Relaxed point defects in InZnNS (Pca21)

Each is one defect in a periodic cell, named by the atoms that it adds and removes. Nearby atoms may have rearranged, and its site needn't be the most stable one. Unless it was free, the lattice is the bulk crystal's, which may come from another functional.

One interstitial N atom (In16N17S16Zn16, charge +2, atomic moments summing to 0.7 μB), loosely relaxed in r2SCAN:
65
Lattice="-6.3546 -7.3239 5.984 6.3546 -7.3239 5.984 -6.3546 7.3239 5.984" pbc="T T T"
In -0.881 -1.155 3.362
S -0.542 -4.597 5.131
S -3.741 -2.734 5.118
N -3.718 0.847 5.285
N -0.575 -0.923 5.412
In -5.683 -6.47 5.63
Zn -2.791 -4.765 5.749
Zn 3.467 -4.765 5.742
Zn -5.976 -2.521 5.773
Zn -2.857 2.542 5.8
Zn -6.005 4.809 5.764
Zn 0.363 -2.603 5.908
In 0.667 -6.592 6.127
In -5.701 0.765 6.115
In -2.583 -0.742 6.188
N -6.017 -5.984 7.924
S -2.615 -4.614 8.105
S 3.57 -4.559 8.081
S -5.762 -2.674 8.107
S -2.636 2.717 8.113
S -5.764 4.625 8.108
N -2.534 -8.239 8.243
S 0.552 -2.758 8.194
N 3.697 -8.189 8.27
N 0.551 -6.503 8.269
N -2.681 -0.871 8.307
N -5.809 0.868 8.259
N -5.614 -6.83 8.655
Zn -3.495 -9.88 8.787
Zn 2.76 -9.888 8.759
Zn -0.333 -4.825 8.798
Zn -3.51 -2.572 8.849
Zn -6.656 2.554 8.786
Zn -7.057 -4.355 8.866
In -0.548 -8.158 9.095
In 2.507 -6.593 9.137
In -0.691 -0.771 9.05
In -7.005 -0.694 9.122
In -3.855 0.74 9.128
In -3.381 -6.631 9.28
S -0.651 -11.815 11.032
S -3.777 -10.027 11.105
S -6.937 -4.611 11.117
S -0.571 -4.573 11.116
S -10.103 -2.721 11.147
S -3.732 -2.741 11.144
N -0.517 -8.168 11.244
N -0.544 -0.826 11.226
N -10 0.869 11.179
N -3.661 -6.477 11.347
N -6.883 -0.849 11.254
N -3.718 0.844 11.268
Zn -5.993 -2.534 11.741
Zn -2.798 -4.758 11.843
In -2.462 -8.138 12.135
In -5.682 -6.621 12.071
In -8.855 -0.744 12.081
In -2.506 -0.728 12.101
S -2.557 -4.556 14.136
S -5.775 -2.797 14.054
N -5.809 -6.495 14.233
N -2.614 -8.194 14.258
Zn -6.743 -4.81 14.681
Zn -3.578 -9.816 14.82
In -3.783 -6.56 14.988

One interstitial N atom (In16N17S16Zn16, charge -2, atomic moments summing to 0.7 μB), loosely relaxed in r2SCAN:
65
Lattice="-6.3546 -7.3239 5.984 6.3546 -7.3239 5.984 -6.3546 7.3239 5.984" pbc="T T T"
In -0.573 -0.797 3.114
S -0.497 -4.477 4.949
S -3.705 -2.769 5.147
N 2.586 -6.464 5.3
N -0.525 -0.833 5.275
N -3.652 0.857 5.333
Zn -5.975 -2.514 5.711
Zn -5.995 4.777 5.702
Zn 3.512 -4.812 5.837
Zn 0.345 -2.521 5.811
Zn -2.818 2.575 5.805
Zn -2.622 -4.955 5.938
In -5.686 -6.583 6.092
In -2.505 -0.772 6.14
In -5.676 0.737 6.056
In 0.557 -6.514 6.195
N -1.482 -6.188 7.264
S -5.783 4.552 8.033
S 0.511 -2.788 8.135
S -5.876 -2.679 8.088
S -2.602 2.691 8.141
N -5.789 -6.494 8.248
S 3.81 -4.588 8.152
N -5.843 0.838 8.212
N 3.818 -8.231 8.276
S -2.885 -4.393 8.252
N -2.671 -0.798 8.287
N -2.73 -8.382 8.374
N 0.822 -6.553 8.367
Zn -0.437 -4.968 8.608
Zn -6.743 2.536 8.665
Zn 2.831 -9.862 8.807
Zn -6.631 -4.789 8.771
Zn -3.683 -2.374 8.846
Zn -3.589 -10.009 8.872
In -0.695 -7.955 9.012
In -3.764 -6.612 9.04
In -0.689 -0.752 9.096
In -7.072 -0.721 9.113
In -3.899 0.776 9.137
In 2.698 -6.623 9.177
S -0.563 -4.614 11.027
S -0.58 -11.915 11.117
S -6.895 -4.582 11.112
S -10.07 -2.708 11.114
S -3.753 -10.089 11.196
N -0.537 -8.159 11.2
N -3.7 -6.484 11.22
S -3.76 -2.699 11.16
N -6.884 -0.86 11.23
N -0.563 -0.848 11.242
N -10.102 0.849 11.218
Zn -2.814 -4.784 11.698
Zn -6.014 -2.514 11.797
In -2.494 -8.069 12.07
In -5.663 -6.573 12.079
In -2.537 -0.716 12.116
In -8.823 -0.636 12.223
S -2.653 -4.601 14.045
S -5.792 -2.741 14.125
N -2.682 -8.18 14.22
N -5.836 -6.489 14.228
Zn -3.554 -9.877 14.764
Zn -6.689 -4.787 14.769
In -3.86 -6.585 15.085

One interstitial S atom (In16N16S17Zn16, charge -2), loosely relaxed in r2SCAN:
65
Lattice="-6.3546 -7.3239 5.984 6.3546 -7.3239 5.984 -6.3546 7.3239 5.984" pbc="T T T"
In -0.62 -0.966 3.151
S -0.526 -4.49 4.9
S -3.749 -2.727 5.118
N 2.623 -6.473 5.306
N -0.519 -0.903 5.309
N -3.616 0.84 5.342
Zn -5.956 4.796 5.708
Zn -2.889 -4.806 5.849
Zn 3.562 -4.82 5.841
Zn 0.378 -2.592 5.812
Zn -6.022 -2.497 5.782
Zn -2.755 2.55 5.796
In -5.639 0.725 6.074
In -5.686 -6.628 6.165
In 0.619 -6.497 6.218
In -2.482 -0.789 6.163
S -1.548 -5.705 7.529
S -5.683 4.544 8.012
S 3.901 -4.617 8.15
S -4.115 -4.48 8.078
S 0.642 -2.734 8.145
S -6.098 -2.388 8.104
S -2.57 2.644 8.133
N -5.799 0.926 8.205
N -2.626 -8.383 8.315
N 3.806 -8.331 8.252
N -5.896 -6.722 8.288
N -2.674 -0.862 8.296
N 0.936 -6.612 8.396
Zn -6.694 2.611 8.635
Zn -6.413 -4.799 8.723
Zn -3.48 -10.02 8.838
Zn 2.781 -9.921 8.75
Zn -3.775 -2.396 8.792
Zn 0.078 -4.867 8.862
In -0.611 -7.99 9.044
In -3.815 -6.726 9.055
In -0.689 -0.765 9.097
In -3.885 0.748 9.146
In 2.825 -6.671 9.188
In -7.129 -0.499 9.155
S -0.53 -11.923 11.122
S -6.858 -4.589 11.071
S -0.551 -4.586 11.075
S -10.029 -2.743 11.102
S -3.745 -2.717 11.115
S -3.705 -10.092 11.165
N -0.53 -8.13 11.193
N -3.702 -6.521 11.21
N -0.548 -0.863 11.225
N -10.113 0.812 11.214
N -6.877 -0.794 11.261
Zn -2.856 -4.806 11.672
Zn -6.02 -2.498 11.718
In -2.471 -8.06 12.097
In -5.677 -6.598 12.052
In -2.511 -0.749 12.109
In -8.83 -0.676 12.172
S -2.647 -4.629 14.024
S -5.809 -2.763 14.069
N -2.709 -8.115 14.23
N -5.873 -6.495 14.2
Zn -3.406 -9.88 14.764
Zn -6.688 -4.795 14.772
In -3.927 -6.587 15.081

One interstitial S atom (In16N16S17Zn16, charge -1, atomic moments summing to 0.7 μB), loosely relaxed in r2SCAN:
65
Lattice="-6.3546 -7.3239 5.984 6.3546 -7.3239 5.984 -6.3546 7.3239 5.984" pbc="T T T"
In -0.628 -0.896 3.131
S -0.515 -4.546 4.988
S -3.735 -2.7 5.072
N -0.513 -0.886 5.288
N -3.638 0.842 5.322
Zn -2.815 -4.796 5.703
Zn 3.561 -4.813 5.824
Zn 0.379 -2.57 5.798
Zn -6.001 -2.516 5.772
Zn -2.777 2.549 5.793
Zn -5.951 4.803 5.751
In -5.662 -6.585 6.141
In -2.48 -0.778 6.146
In -5.647 0.724 6.086
In 0.666 -6.535 6.181
S -1.694 -5.646 7.714
S -3.905 -4.409 7.935
S 3.812 -4.619 8.144
S 0.622 -2.725 8.132
S -6.036 -2.561 8.128
S -2.574 2.654 8.126
S -5.732 4.533 8.064
N 3.795 -8.291 8.235
N -5.808 0.866 8.228
N -2.661 -8.384 8.313
N -5.881 -6.615 8.282
N 0.844 -6.593 8.344
N -2.646 -0.84 8.286
Zn 2.793 -9.904 8.721
Zn -6.597 -4.814 8.749
Zn -6.708 2.553 8.684
Zn -3.514 -10.025 8.829
Zn -3.681 -2.386 8.835
Zn 0.058 -4.83 8.882
In -0.648 -8.019 9.057
In -3.842 -6.717 9.077
In -0.666 -0.75 9.106
In -3.866 0.755 9.128
In 2.746 -6.677 9.169
In -7.098 -0.612 9.151
S -0.536 -11.919 11.116
S -6.873 -4.586 11.089
S -0.534 -4.579 11.102
S -10.041 -2.739 11.106
S -3.735 -2.725 11.124
S -3.716 -10.096 11.159
N -0.521 -8.149 11.21
N -3.697 -6.505 11.216
N -0.515 -0.849 11.239
N -10.077 0.819 11.205
N -6.879 -0.804 11.278
N -3.705 0.847 11.268
Zn -2.828 -4.806 11.692
Zn -6.012 -2.51 11.746
In -2.477 -8.076 12.083
In -5.676 -6.589 12.062
In -2.485 -0.742 12.093
In -8.841 -0.697 12.171
S -2.634 -4.629 14.044
S -5.807 -2.758 14.075
N -2.677 -8.149 14.22
N -5.846 -6.489 14.207
Zn -3.45 -9.876 14.765
Zn -6.682 -4.794 14.766
In -3.891 -6.604 15.066

One interstitial Zn atom (In16N16S16Zn17, charge +2), loosely relaxed in r2SCAN:
65
Lattice="-6.3546 -7.3239 5.984 6.3546 -7.3239 5.984 -6.3546 7.3239 5.984" pbc="T T T"
In -0.659 -0.703 3.104
S -0.508 -4.58 5.106
S -3.742 -2.769 5.156
N -0.525 -0.829 5.244
N -3.723 0.84 5.276
Zn -2.706 -4.833 5.647
Zn -6.029 -2.486 5.731
Zn 3.544 -4.796 5.781
Zn 0.374 -2.513 5.759
Zn -2.859 2.527 5.822
Zn -6.03 4.7 5.763
In -5.704 -6.815 5.994
In 0.69 -6.577 6.115
In -2.507 -0.739 6.1
In -5.695 0.743 6.113
Zn -4.856 -4.578 7.286
S -2.667 -4.585 8.107
S 3.681 -4.582 8.118
S -5.829 -2.693 8.143
S 0.565 -2.719 8.097
S -2.582 2.732 8.149
S -5.768 4.661 8.103
N -5.737 -6.319 8.176
N -2.651 -0.829 8.243
N -2.63 -8.195 8.267
N 3.727 -8.161 8.268
N 0.538 -6.473 8.253
N -5.814 0.886 8.256
Zn -6.675 2.597 8.748
Zn -3.502 -9.889 8.789
Zn 2.846 -9.86 8.779
Zn -0.224 -4.763 8.791
Zn -6.904 -4.805 8.918
Zn -3.498 -2.462 8.871
In -0.653 -8.065 9.095
In 2.505 -6.589 9.118
In -0.681 -0.757 9.066
In -3.84 0.767 9.101
In -3.805 -6.68 9.19
In -7.071 -0.602 9.152
S -3.72 -10.068 11.115
S -0.607 -4.625 11.081
S -3.774 -2.764 11.138
S -10.115 -2.744 11.128
S -0.492 -11.951 11.177
N -0.553 -8.153 11.242
S -6.947 -4.587 11.179
N -0.606 -0.963 11.208
N -3.698 0.847 11.247
N -3.725 -6.495 11.3
N -6.89 -0.833 11.267
N -10.059 0.829 11.25
Zn -2.846 -4.802 11.795
Zn -6.023 -2.524 11.781
In -2.511 -8.092 12.119
In -5.702 -6.577 12.127
In -8.861 -0.777 12.11
In -2.555 -0.77 12.096
S -2.594 -4.582 14.116
S -5.769 -2.718 14.117
N -2.643 -8.169 14.263
N -5.828 -6.47 14.269
Zn -3.533 -9.844 14.799
Zn -6.678 -4.763 14.776
In -3.848 -6.568 15.064

One interstitial In atom (In17N16S16Zn16, charge +3), relaxed in r2SCAN:
65
Lattice="-6.3546 -7.3239 5.984 6.3546 -7.3239 5.984 -6.3546 7.3239 5.984" pbc="T T T"
In -0.671 -0.726 3.127
S -0.35 -4.561 5.06
S -3.748 -2.766 5.154
N -0.532 -0.823 5.26
N -3.72 0.852 5.279
N -3.76 -6.387 5.363
Zn -2.473 -4.82 5.548
Zn -6.052 4.609 5.747
Zn 3.515 -4.801 5.829
Zn 0.426 -2.469 5.774
Zn -2.869 2.551 5.823
In -5.748 -7.057 6.043
In 0.714 -6.606 6.131
In -2.51 -0.716 6.116
In -5.686 0.743 6.116
In -4.784 -4.609 6.882
S -2.603 -4.578 8.13
S 3.695 -4.573 8.141
S -5.839 -2.696 8.15
S 0.586 -2.72 8.093
S -5.754 4.677 8.087
N -5.729 -6.341 8.158
N -2.666 -0.833 8.247
S -2.587 2.74 8.155
N -2.639 -8.176 8.281
N 3.722 -8.169 8.278
N 0.554 -6.478 8.258
N -5.801 0.879 8.253
Zn 2.821 -9.863 8.744
Zn -6.646 2.607 8.689
Zn -3.492 -9.881 8.8
Zn -0.18 -4.761 8.795
Zn -6.879 -4.808 8.916
Zn -3.502 -2.463 8.887
In -0.691 -0.778 9.041
In -0.665 -8.038 9.099
In 2.516 -6.585 9.125
In -3.832 0.774 9.111
In -3.807 -6.665 9.213
In -7.073 -0.581 9.159
S -3.682 -10.057 11.127
S -0.64 -4.672 11.076
S -3.822 -2.768 11.141
S -10.127 -2.703 11.138
S -0.497 -11.996 11.184
N -0.592 -8.108 11.245
S -6.963 -4.583 11.175
N -0.667 -1.073 11.173
N -3.75 -6.478 11.316
N -6.91 -0.819 11.275
N -3.682 0.836 11.257
Zn 0.222 -9.766 11.687
Zn -2.878 -4.787 11.815
Zn -6.065 -2.524 11.805
In -5.719 -6.559 12.142
In -2.588 -0.805 12.104
In -8.867 -0.745 12.138
In -2.538 -8.055 12.153
S -2.588 -4.581 14.141
S -5.792 -2.716 14.139
N -2.658 -8.137 14.301
N -5.839 -6.472 14.288
Zn -3.524 -9.835 14.807
Zn -6.693 -4.765 14.766
In -3.873 -6.541 15.104

One interstitial In atom (In17N16S16Zn16, charge +1), loosely relaxed in r2SCAN:
65
Lattice="-6.3546 -7.3239 5.984 6.3546 -7.3239 5.984 -6.3546 7.3239 5.984" pbc="T T T"
In -0.69 -0.804 3.176
S -0.433 -4.578 5.09
S -3.736 -2.718 5.111
N -0.559 -0.874 5.319
N -3.719 0.834 5.285
Zn -2.59 -4.886 5.573
Zn 3.484 -4.787 5.785
Zn 0.378 -2.517 5.832
Zn -2.866 2.529 5.802
Zn -6.008 4.727 5.777
In -5.727 -6.782 6.057
In -2.525 -0.74 6.143
In -5.686 0.733 6.133
In 0.693 -6.591 6.156
In -4.745 -4.457 7.055
S 3.703 -4.597 8.12
S 0.626 -2.709 8.142
S -2.644 2.73 8.108
S -5.765 4.62 8.105
S -2.409 -4.576 8.203
S -5.88 -2.572 8.202
N -2.646 -8.186 8.271
N 3.713 -8.201 8.265
N -5.854 -6.519 8.299
N 0.577 -6.47 8.285
N -2.649 -0.831 8.282
N -5.81 0.897 8.265
Zn 2.796 -9.877 8.732
Zn -6.663 2.601 8.717
Zn -3.516 -9.878 8.797
Zn -6.851 -4.852 8.881
Zn -0.165 -4.755 8.866
Zn -3.462 -2.486 8.907
In -0.669 -8.034 9.079
In 2.537 -6.62 9.131
In -0.662 -0.749 9.068
In -3.852 0.76 9.123
In -3.836 -6.639 9.155
In -7.082 -0.574 9.172
S -0.667 -11.925 11.036
S -3.744 -10.046 11.122
S -10.102 -2.748 11.117
N -0.573 -8.115 11.222
S -6.952 -4.581 11.151
S -0.566 -4.616 11.156
S -3.767 -2.766 11.162
N -0.584 -0.942 11.211
N -10.038 0.801 11.199
N -3.731 -6.474 11.28
N -6.901 -0.812 11.295
N -3.711 0.829 11.266
Zn 0.207 -9.814 11.666
Zn -2.828 -4.805 11.799
Zn -6.033 -2.518 11.754
In -2.526 -8.066 12.106
In -5.714 -6.582 12.086
In -8.876 -0.785 12.114
In -2.531 -0.765 12.108
S -2.602 -4.592 14.129
S -5.812 -2.718 14.094
N -2.641 -8.156 14.239
N -5.85 -6.458 14.228
Zn -6.741 -4.767 14.708
Zn -3.476 -9.845 14.789
In -3.881 -6.589 15.039

One interstitial In atom (In17N16S16Zn16, charge +2, atomic moments summing to 0.7 μB), loosely relaxed in r2SCAN:
65
Lattice="-6.3546 -7.3239 5.984 6.3546 -7.3239 5.984 -6.3546 7.3239 5.984" pbc="T T T"
In -0.672 -0.743 3.143
S -0.397 -4.564 5.078
S -3.739 -2.747 5.141
N -0.541 -0.842 5.283
N -3.721 0.842 5.282
Zn -2.538 -4.873 5.532
Zn 3.493 -4.796 5.802
Zn 0.405 -2.486 5.797
Zn -2.87 2.538 5.813
Zn -6.024 4.678 5.775
In -5.751 -6.892 6.032
In 0.699 -6.598 6.145
In -2.513 -0.726 6.124
In -5.686 0.74 6.125
In -4.752 -4.521 6.981
S 3.692 -4.587 8.128
S 0.601 -2.718 8.115
S -2.62 2.732 8.131
S -5.76 4.653 8.104
N -5.785 -6.407 8.227
S -2.511 -4.576 8.177
S -5.854 -2.652 8.174
N -2.64 -8.182 8.275
N 3.721 -8.184 8.272
N 0.562 -6.471 8.274
N -2.658 -0.832 8.26
N -5.807 0.887 8.259
Zn 2.813 -9.868 8.742
Zn -6.65 2.606 8.706
Zn -3.503 -9.881 8.793
Zn -0.185 -4.758 8.834
Zn -6.875 -4.822 8.909
Zn -3.484 -2.468 8.903
In -0.663 -8.039 9.087
In 2.524 -6.604 9.128
In -0.679 -0.769 9.055
In -3.845 0.763 9.117
In -3.815 -6.659 9.192
In -7.071 -0.59 9.163
S -0.595 -11.952 11.11
S -3.71 -10.052 11.118
S -0.597 -4.635 11.122
S -10.114 -2.731 11.125
N -0.582 -8.109 11.231
S -6.959 -4.583 11.172
S -3.789 -2.772 11.156
N -0.624 -1.005 11.195
N -3.738 -6.476 11.303
N -6.904 -0.818 11.285
N -3.702 0.829 11.261
N -10.071 0.854 11.262
Zn 0.215 -9.787 11.674
Zn -2.844 -4.8 11.811
Zn -6.045 -2.523 11.777
In -2.53 -8.064 12.13
In -5.715 -6.568 12.118
In -8.871 -0.774 12.123
In -2.562 -0.786 12.106
S -2.593 -4.585 14.141
S -5.799 -2.724 14.117
N -2.646 -8.15 14.269
N -5.849 -6.468 14.262
Zn -6.724 -4.771 14.74
Zn -3.503 -9.84 14.796
In -3.877 -6.572 15.063

N in place of one S atom (In16N17S15Zn16, charge -1), relaxed in r2SCAN:
64
Lattice="-6.3546 -7.3239 5.984 6.3546 -7.3239 5.984 -6.3546 7.3239 5.984" pbc="T T T"
In -0.657 -0.635 3.114
S -0.572 -4.59 5.142
S -3.778 -2.731 5.174
N 2.642 -6.465 5.282
N -0.534 -0.828 5.267
N -3.709 0.863 5.261
Zn -2.841 -4.783 5.803
Zn 3.541 -4.786 5.818
Zn 0.352 -2.524 5.767
Zn -2.794 2.541 5.776
Zn -6.013 4.783 5.806
In -5.697 -6.57 6.103
In 0.65 -6.61 6.096
In -2.519 -0.748 6.107
In -5.681 0.741 6.122
Zn -6.007 -2.518 6.165
S 3.802 -4.578 8.138
S -2.657 -4.536 8.132
N -5.811 -2.678 8.139
S 0.564 -2.746 8.112
S -2.589 2.73 8.128
S -5.815 4.602 8.145
N -2.614 -8.177 8.264
N 3.714 -8.162 8.269
N 0.521 -6.486 8.263
N -5.804 -6.369 8.255
N -2.702 -0.884 8.255
N -5.822 0.803 8.27
Zn -6.465 -4.479 8.646
Zn -3.893 -2.489 8.644
Zn -3.534 -9.858 8.766
Zn 2.835 -9.847 8.827
Zn -0.389 -4.795 8.761
Zn -6.722 2.479 8.792
In -6.881 -1.004 9.009
In -3.823 -6.567 9.091
In 2.516 -6.544 9.09
In -0.714 -0.782 9.096
In -3.845 0.746 9.109
In -0.64 -8.108 9.159
S -3.74 -10.06 11.107
S -6.897 -4.582 11.07
S -0.572 -4.595 11.114
S -10.107 -2.736 11.128
S -3.752 -2.725 11.075
S -0.548 -11.874 11.16
N -6.873 -0.887 11.215
N -0.517 -8.211 11.315
N -3.709 -6.472 11.257
N -0.545 -0.855 11.254
N -10.063 0.84 11.257
Zn -2.844 -4.764 11.77
Zn -5.989 -2.559 11.793
In -2.51 -8.065 12.111
In -5.692 -6.555 12.106
In -2.528 -0.76 12.094
In -8.834 -0.748 12.081
S -2.624 -4.589 14.116
S -5.774 -2.751 14.122
N -2.594 -8.214 14.257
N -5.815 -6.504 14.27
Zn -3.521 -9.884 14.762
Zn -6.675 -4.802 14.817
In -3.805 -6.63 15.091

N in place of one Zn atom (In16N17S16Zn15, charge +1), loosely relaxed in r2SCAN:
64
Lattice="-6.3546 -7.3239 5.984 6.3546 -7.3239 5.984 -6.3546 7.3239 5.984" pbc="T T T"
In -0.645 -0.773 3.14
S -0.578 -4.651 5.124
S -3.717 -2.75 5.152
N -0.522 -0.9 5.284
N -3.678 0.832 5.306
Zn -2.842 -4.795 5.833
Zn 3.644 -4.786 5.781
Zn 0.332 -2.569 5.814
Zn -5.961 -2.54 5.788
Zn -2.741 2.499 5.819
Zn -6.014 4.786 5.801
In -5.772 -6.523 6.126
In -2.486 -0.776 6.14
In -5.661 0.785 6.058
In 0.929 -6.181 6.326
S -2.599 -4.614 8.141
S 3.742 -4.61 8.12
S -5.726 -2.826 8.133
S 0.55 -2.758 8.148
S -5.761 4.574 8.133
N -5.782 0.856 8.244
S -2.603 2.716 8.151
N 3.738 -8.207 8.281
N -5.812 -6.493 8.269
N -2.621 -0.858 8.283
N -2.652 -8.19 8.367
N 0.561 -6.456 8.366
In -7.003 -0.804 8.626
Zn 2.792 -9.875 8.787
Zn -6.7 2.533 8.757
Zn -3.521 -9.919 8.856
Zn -6.733 -4.845 8.883
Zn -0.378 -4.779 8.886
Zn -3.455 -2.546 8.876
In -0.615 -8.141 9.112
In -0.652 -0.729 9.129
In -3.812 0.729 9.108
In 2.584 -6.622 9.162
In -3.864 -6.535 9.162
S -0.527 -11.883 11.074
S -6.913 -4.632 11.149
S -10.078 -2.771 11.099
S -3.744 -2.737 11.138
S -3.759 -10.103 11.157
S -0.593 -4.58 11.177
N -0.533 -8.174 11.297
N -3.736 -6.455 11.287
N -6.854 -0.94 11.296
N -0.521 -0.844 11.274
N -3.647 0.845 11.258
N -10.105 0.861 11.261
N -6.35 -1.93 11.562
Zn -2.892 -4.744 11.813
In -2.564 -8.072 12.018
In -5.729 -6.576 12.101
In -2.514 -0.835 12.113
In -9.282 -0.769 12.284
S -2.598 -4.61 14.148
S -5.768 -2.713 14.073
N -2.689 -8.197 14.207
N -5.81 -6.478 14.255
Zn -3.547 -9.895 14.74
Zn -6.658 -4.743 14.693
In -3.846 -6.575 15.084

N in place of one Zn atom (In16N17S16Zn15, charge +3), loosely relaxed in r2SCAN:
64
Lattice="-6.3546 -7.3239 5.984 6.3546 -7.3239 5.984 -6.3546 7.3239 5.984" pbc="T T T"
In -0.65 -0.78 3.132
S -0.638 -4.645 5.127
S -3.774 -2.749 5.062
N 2.682 -6.409 5.252
N -0.558 -0.927 5.269
N -3.738 0.854 5.302
Zn -6.01 -2.518 5.721
Zn -2.886 -4.799 5.832
Zn 3.627 -4.721 5.76
Zn 0.323 -2.584 5.799
Zn -2.746 2.509 5.761
Zn -5.998 4.793 5.837
In -5.685 -6.6 6.102
In -2.522 -0.744 6.085
In -5.702 0.758 6.118
In 0.814 -6.279 6.223
S 3.763 -4.614 8.094
S -5.839 -2.832 8.051
S 0.611 -2.766 8.118
S -2.613 2.757 8.099
S -5.777 4.55 8.144
N -5.832 -6.518 8.234
S -2.64 -4.568 8.185
N -2.651 -8.166 8.308
N 3.708 -8.144 8.257
N 0.559 -6.396 8.314
N -2.656 -0.859 8.261
N -5.82 0.825 8.287
Zn -3.62 -2.514 8.526
Zn -3.534 -9.864 8.83
Zn 2.921 -9.846 8.754
Zn -0.375 -4.719 8.84
Zn -6.719 2.516 8.769
Zn -6.738 -4.876 8.86
In -6.936 -0.838 9.012
In -0.706 -7.926 9.117
In -3.893 -6.575 9.124
In -0.667 -0.844 9.089
In -3.829 0.757 9.089
In 2.548 -6.55 9.157
S -0.501 -11.911 11.021
S -3.77 -10.076 11.129
S -6.895 -4.644 11.131
S -10.077 -2.759 11.12
N -0.55 -8.157 11.234
S -0.639 -4.549 11.154
S -4.282 -2.478 11.232
N -0.562 -0.876 11.245
N -3.741 -6.532 11.266
N -10.023 0.793 11.278
N -6.551 -1.064 11.485
Zn -2.782 -4.988 11.89
N -5.679 -1.887 12.032
In -2.528 -8.126 12.11
In -5.743 -6.615 12.07
In -2.478 -0.626 12.131
In -8.942 -0.823 12.184
S -5.802 -2.482 13.64
S -2.651 -4.598 14.132
N -5.793 -6.572 14.234
N -2.59 -8.204 14.293
Zn -6.854 -5.059 14.748
Zn -3.49 -9.903 14.775
In -3.834 -6.633 15.111

N in place of one Zn atom (In16N17S16Zn15, charge -1), loosely relaxed in r2SCAN:
64
Lattice="-6.3546 -7.3239 5.984 6.3546 -7.3239 5.984 -6.3546 7.3239 5.984" pbc="T T T"
In -0.653 -0.744 3.17
S -0.564 -4.523 5.126
S -3.751 -2.671 5.133
N -3.718 -6.393 5.295
N -0.521 -0.885 5.315
N -3.709 0.878 5.304
N 2.465 -6.528 5.357
Zn -6.023 -2.597 5.722
Zn 3.413 -4.843 5.832
Zn -2.821 -4.698 5.768
Zn 0.358 -2.539 5.848
Zn -2.86 2.599 5.828
Zn -5.951 4.853 5.81
In -5.682 -6.547 6.132
In -2.492 -0.689 6.138
In -5.674 0.767 6.071
In 0.436 -6.599 6.257
S -5.69 -2.858 8.042
S -2.567 -4.622 8.115
S 3.715 -4.552 8.133
S -5.795 4.587 8.141
S 0.557 -2.703 8.194
N -5.814 0.857 8.249
S -2.648 2.721 8.175
N 3.731 -8.156 8.297
N -5.815 -6.489 8.269
N -2.638 -0.811 8.282
N -2.667 -8.147 8.389
N 0.557 -6.444 8.41
In -7.001 -0.843 8.601
Zn -3.541 -9.854 8.77
Zn 2.764 -9.829 8.772
Zn -6.749 -4.832 8.806
Zn -3.42 -2.554 8.796
Zn -6.72 2.542 8.799
Zn -0.332 -4.758 8.873
In 2.551 -6.563 9.145
In -0.653 -8.084 9.165
In -3.866 -6.541 9.152
In -0.676 -0.695 9.158
In -3.871 0.726 9.178
N -6.547 -1.553 10.709
S -0.667 -11.954 11.118
S -3.78 -10.108 11.115
S -7.049 -4.826 11.068
S -3.474 -2.759 11.066
S -0.506 -4.556 11.185
S -9.987 -2.564 11.217
N -6.066 -2.428 11.245
N -0.566 -8.187 11.346
N -3.735 -6.442 11.293
N -0.531 -0.799 11.297
Zn -2.802 -4.783 11.82
In -2.606 -8.099 12.027
In -5.714 -6.571 12.137
In -2.543 -0.748 12.132
In -8.67 -0.449 12.249
S -2.617 -4.58 14.147
S -5.807 -2.69 14.134
N -2.701 -8.187 14.208
N -5.811 -6.453 14.285
Zn -6.69 -4.725 14.748
Zn -3.553 -9.857 14.866
In -3.835 -6.563 15.129

N in place of one Zn atom (In16N17S16Zn15, charge +2, atomic moments summing to 0.7 μB), loosely relaxed in r2SCAN:
64
Lattice="-6.3546 -7.3239 5.984 6.3546 -7.3239 5.984 -6.3546 7.3239 5.984" pbc="T T T"
In -0.656 -0.783 3.125
S -0.625 -4.646 5.13
S -3.784 -2.75 5.065
N 2.686 -6.395 5.254
N -0.566 -0.921 5.266
N -3.75 0.847 5.297
Zn -2.883 -4.797 5.829
Zn 3.621 -4.723 5.762
Zn 0.327 -2.581 5.797
Zn -6.011 -2.521 5.756
Zn -2.763 2.497 5.761
Zn -5.994 4.786 5.826
In -5.668 -6.624 6.101
In -2.533 -0.756 6.087
In -5.715 0.757 6.127
In 0.793 -6.359 6.2
S 3.767 -4.601 8.097
S -5.842 -2.819 8.073
S 0.599 -2.754 8.122
S -2.614 2.758 8.11
S -5.781 4.548 8.141
N -5.815 -6.528 8.236
S -2.649 -4.548 8.186
N -2.63 -8.176 8.29
N 3.71 -8.145 8.26
N 0.55 -6.393 8.308
N -2.664 -0.859 8.264
N -5.822 0.82 8.296
Zn -3.642 -2.502 8.606
Zn 2.853 -9.832 8.736
Zn -3.532 -9.855 8.824
Zn -6.727 -4.887 8.85
Zn -0.374 -4.723 8.831
Zn -6.729 2.512 8.77
In -0.688 -7.94 9.122
In -3.867 -6.592 9.115
In 2.537 -6.545 9.14
In -6.922 -0.852 9.084
In -0.668 -0.823 9.088
In -3.824 0.773 9.096
S -0.49 -11.907 11.015
S -3.757 -10.058 11.134
S -6.917 -4.668 11.118
S -10.074 -2.76 11.118
N -0.544 -8.164 11.242
S -0.659 -4.544 11.151
S -4.225 -2.499 11.232
N -0.56 -0.881 11.246
N -3.736 -6.53 11.262
N -10.002 0.782 11.277
N -6.555 -1.005 11.464
Zn -2.843 -4.925 11.866
N -5.691 -1.943 12.013
In -2.514 -8.105 12.125
In -5.741 -6.619 12.062
In -2.494 -0.638 12.119
In -8.864 -0.843 12.153
S -5.815 -2.53 13.662
S -2.659 -4.582 14.123
N -5.795 -6.557 14.231
N -2.575 -8.197 14.305
Zn -6.818 -4.997 14.721
Zn -3.493 -9.891 14.772
In -3.832 -6.627 15.105
